Relaxed crystal structures

Ca5N6 (C2/m), relaxed in r2SCAN:
{"group": "C2/m", "cell": {"a": 7.064, "b": 3.602, "c": 13.194, "beta": 103.11}, "sites": [["Ca", "2a", 0, 0, 0], ["Ca", "4i", 0.824, 0, 0.2373], ["Ca", "4i", 0.6185, 0, 0.4171], ["N", "4i", 0.3298, 0, 0.0922], ["N", "4i", 0.4999, 0, 0.1454], ["N", "4i", 0.2812, 0, 0.3651]]}

Ca7N10 (C2/m), relaxed in r2SCAN:
{"group": "C2/m", "cell": {"a": 7.063, "b": 3.595, "c": 18.859, "beta": 90.8}, "sites": [["Ca", "2a", 0, 0, 0], ["Ca", "4i", 0.2766, 0, 0.1616], ["Ca", "4i", 0.5598, 0, 0.3207], ["Ca", "4i", 0.8445, 0, 0.4434], ["N", "4i", 0.714, 0, 0.0629], ["N", "4i", 0.5624, 0, 0.0954], ["N", "4i", 0.9894, 0, 0.2217], ["N", "4i", 0.8418, 0, 0.2577], ["N", "4i", 0.1582, 0, 0.4079]]}

Ca5La2N10 (C2/m), relaxed in r2SCAN:
{"group": "C2/m", "cell": {"a": 7.294, "b": 3.687, "c": 18.681, "beta": 89.95}, "sites": [["Ca", "2a", 0, 0, 0], ["Ca", "4i", 0.7125, 0, 0.1651], ["La", "4i", 0.4432, 0, 0.3138], ["Ca", "4i", 0.1537, 0, 0.4454], ["N", "4i", 0.2862, 0, 0.0603], ["N", "4i", 0.4356, 0, 0.0901], ["N", "4i", 0.0027, 0, 0.2169], ["N", "4i", 0.153, 0, 0.2588], ["N", "4i", 0.8392, 0, 0.413]]}

Ca3N2 (I4/mmm), no spin, relaxed in r2SCAN:
{"group": "I4/mmm", "cell": {"a": 3.563, "c": 14.848}, "sites": [["Ca", "4e", 0, 0, 0.3227], ["Ca", "2a", 0, 0, 0], ["N", "4e", 0, 0, 0.1535]]}
